Relaxed surfaces of Ir2AgSn (Fm-3m)

Miller indices refer to the conventional cell with roughly a = 6.4 Å. A slab's termination, or an adsorbate's site, needn't be the most stable one. Unless it was free, the lattice is the bulk crystal's, which may come from another functional.

A (111) slab (3 Ag, 6 Ir and 3 Sn atoms), relaxed in r2SCAN with the first 4 atoms held:
12
Lattice="4.5019 0 0 -2.251 3.8988 0 0 0 24.5084" pbc="T T F"
Ir 0 0 10.876
Ag 0 2.599 11.795
Ir 2.251 1.3 12.714
Sn 0 0 13.633
Ag 3.148 1.818 7.287
Ir 0.827 0.477 8.357
Ir 0.87 3.102 8.474
Sn 2.419 1.397 10.114
Ir 0.008 2.604 14.508
Ag 2.263 1.306 15.589
Ir 0.015 0.009 16.352
Sn 0.013 2.606 17.202

A (111) slab (3 Ag, 6 Ir and 3 Sn atoms), relaxed in r2SCAN with the first 6 atoms held:
12
Lattice="4.5019 0 0 -2.251 3.8988 0 0 0 24.5084" pbc="T T F"
Ag 3.148 1.818 6.037
Ir 0.827 0.477 7.107
Ir 0.87 3.102 7.224
Sn 2.419 1.397 8.864
Ir 0 0 9.626
Ag 0 2.599 10.545
Ir 2.224 1.284 11.598
Sn 2.238 3.891 12.438
Ir -0.006 2.596 13.3
Ag 2.249 1.298 14.422
Ir 0 0 15.161
Sn -0.002 2.598 15.999

A (111) slab (3 Ag, 6 Ir and 3 Sn atoms), relaxed in r2SCAN with the first 6 atoms held:
12
Lattice="4.5019 0 0 -2.251 3.8988 0 0 0 24.5084" pbc="T T F"
Sn 0.013 2.606 6.057
Ir 0.015 0.009 6.906
Ag 2.263 1.306 7.67
Ir 0.008 2.604 8.75
Sn 0 0 9.626
Ir 2.251 1.3 10.545
Ag 0.033 2.618 11.594
Ir 0.027 0.015 12.563
Sn 2.396 1.383 13.167
Ir 0.944 3.144 14.9
Ir 0.898 0.519 15.028
Ag 3.213 1.855 16.052

A (111) slab with H2O added as an adsorbate (9 Ag, 2 H, 18 Ir, 1 O and 9 Sn atoms), relaxed in r2SCAN with the first 18 atoms held:
39
Lattice="0 7.7975 0 -6.7529 3.8988 0 0 0 24.5084" pbc="T T F"
Sn -4.489 2.606 6.057
Sn -6.74 6.505 6.057
Sn -2.238 6.505 6.057
Ir -6.738 3.907 6.906
Ir -2.236 3.907 6.906
Ir -4.487 7.806 6.906
Ag -2.239 1.306 7.67
Ag -4.49 5.205 7.67
Ag -6.741 9.104 7.67
Ir -4.494 2.604 8.75
Ir -6.745 6.503 8.75
Ir -2.243 6.503 8.75
Sn 0 0 9.626
Sn -2.251 3.899 9.626
Sn -4.502 7.798 9.626
Ir -2.251 1.3 10.545
Ir -4.502 5.198 10.545
Ir 0 5.198 10.545
Ag -4.481 2.616 11.593
Ag -6.725 6.509 11.593
Ag -2.225 6.517 11.59
Ir -2.24 3.905 12.542
Ir -6.74 3.909 12.565
Ir -4.494 7.807 12.554
Sn -2.12 1.38 13.162
Sn -4.345 5.289 13.181
Sn -6.624 9.173 13.161
Ir -3.594 3.128 14.884
Ir -5.839 7.03 14.886
Ir -1.342 7.029 14.885
Ir -5.869 4.416 15.016
Ir -1.382 4.419 15.013
Ir -3.621 8.309 15.019
Ag -1.312 1.852 16.032
Ag -5.816 9.643 16.032
Ag -3.553 5.783 16.139
H -3.754 3.706 17.803
O -3.903 4.531 18.29
H -4.861 4.56 18.398

A (111) slab with H2O added as an adsorbate (9 Ag, 2 H, 18 Ir, 1 O and 9 Sn atoms), relaxed in r2SCAN with the first 18 atoms held:
39
Lattice="0 7.7975 0 -6.7529 3.8988 0 0 0 24.5084" pbc="T T F"
Ag -1.353 1.818 6.037
Ag -3.604 5.717 6.037
Ag -5.855 9.615 6.037
Ir -5.926 4.376 7.107
Ir -1.424 4.376 7.107
Ir -3.675 8.275 7.107
Ir -3.632 3.102 7.224
Ir -5.883 7 7.224
Ir -1.381 7 7.224
Sn -2.083 1.397 8.864
Sn -4.334 5.295 8.864
Sn -6.585 9.194 8.864
Ir 0 0 9.626
Ir -2.251 3.899 9.626
Ir -4.502 7.798 9.626
Ag -4.502 2.599 10.545
Ag 0 2.599 10.545
Ag -2.251 6.498 10.545
Ir -4.527 5.185 11.597
Ir -0.026 5.184 11.597
Ir -2.277 9.083 11.594
Sn -2.264 3.89 12.446
Sn -4.513 7.792 12.447
Sn -0.014 7.791 12.445
Ir -0.003 2.596 13.294
Ir -2.258 6.49 13.294
Ir -4.513 10.396 13.293
Ag -4.505 5.2 14.424
Ag -0.005 5.193 14.422
Ag -2.247 9.091 14.414
Ir -6.74 3.892 15.181
Ir -2.262 3.894 15.177
Ir -4.501 7.801 15.18
Sn -0.012 2.601 15.996
Sn -2.245 6.5 15.998
Sn -4.488 10.38 16.012
H -5.907 3.878 18.047
O -5.138 3.49 18.495
H -4.536 4.232 18.624

A (111) slab with NH3 added as an adsorbate (9 Ag, 3 H, 18 Ir, 1 N and 9 Sn atoms), relaxed in r2SCAN with the first 18 atoms held:
40
Lattice="0 7.7975 0 -6.7529 3.8988 0 0 0 24.5084" pbc="T T F"
Sn -4.489 2.606 6.057
Sn -6.74 6.505 6.057
Sn -2.238 6.505 6.057
Ir -6.738 3.907 6.906
Ir -2.236 3.907 6.906
Ir -4.487 7.806 6.906
Ag -2.239 1.306 7.67
Ag -4.49 5.205 7.67
Ag -6.741 9.104 7.67
Ir -4.494 2.604 8.75
Ir -6.745 6.503 8.75
Ir -2.243 6.503 8.75
Sn 0 0 9.626
Sn -2.251 3.899 9.626
Sn -4.502 7.798 9.626
Ir -2.251 1.3 10.545
Ir -4.502 5.198 10.545
Ir 0 5.198 10.545
Ag -4.479 2.623 11.594
Ag -6.723 6.507 11.595
Ag -2.216 6.516 11.588
Ir -2.233 3.909 12.546
Ir -4.482 7.807 12.537
Ir -6.736 3.908 12.577
Sn -2.12 1.384 13.158
Sn -4.333 5.296 13.191
Sn -6.612 9.17 13.158
Ir -3.582 3.136 14.889
Ir -5.837 7.03 14.872
Ir -1.339 7.031 14.891
Ir -5.863 4.416 15.02
Ir -1.373 4.427 15.017
Ir -3.611 8.295 15.012
Ag -1.307 1.856 16.018
Ag -5.801 9.642 16.017
Ag -3.529 5.71 16.19
H -5.272 6.761 18.012
N -4.385 6.368 18.31
H -3.844 7.111 18.736
H -4.57 5.659 19.009

A (111) slab with NH3 added as an adsorbate (9 Ag, 3 H, 18 Ir, 1 N and 9 Sn atoms), relaxed in r2SCAN with the first 18 atoms held:
40
Lattice="0 7.7975 0 -6.7529 3.8988 0 0 0 24.5084" pbc="T T F"
Sn -4.489 2.606 6.057
Sn -6.74 6.505 6.057
Sn -2.238 6.505 6.057
Ir -6.738 3.907 6.906
Ir -2.236 3.907 6.906
Ir -4.487 7.806 6.906
Ag -2.239 1.306 7.67
Ag -4.49 5.205 7.67
Ag -6.741 9.104 7.67
Ir -4.494 2.604 8.75
Ir -6.745 6.503 8.75
Ir -2.243 6.503 8.75
Sn 0 0 9.626
Sn -2.251 3.899 9.626
Sn -4.502 7.798 9.626
Ir -2.251 1.3 10.545
Ir -4.502 5.198 10.545
Ir 0 5.198 10.545
Ag -4.425 2.643 11.608
Ag -6.73 6.522 11.604
Ag -2.218 6.504 11.604
Ir -6.69 3.88 12.548
Ir -4.484 7.859 12.548
Ir -2.184 3.937 12.737
Sn -2.077 1.376 13.138
Sn -4.35 5.308 13.138
Sn -6.664 9.146 13.222
Ir -5.775 7.034 14.87
Ir -1.298 7.075 14.869
Ir -3.53 3.158 15.007
Ir -5.805 4.403 15.009
Ir -3.59 8.365 15.009
Ir -1.342 4.423 15.261
Ag -1.242 1.787 16.001
Ag -3.575 5.827 16
Ag -5.733 9.684 15.993
N -1.212 4.501 17.496
H -2.046 4.033 17.843
H -0.393 4.011 17.845
H -1.203 5.455 17.845
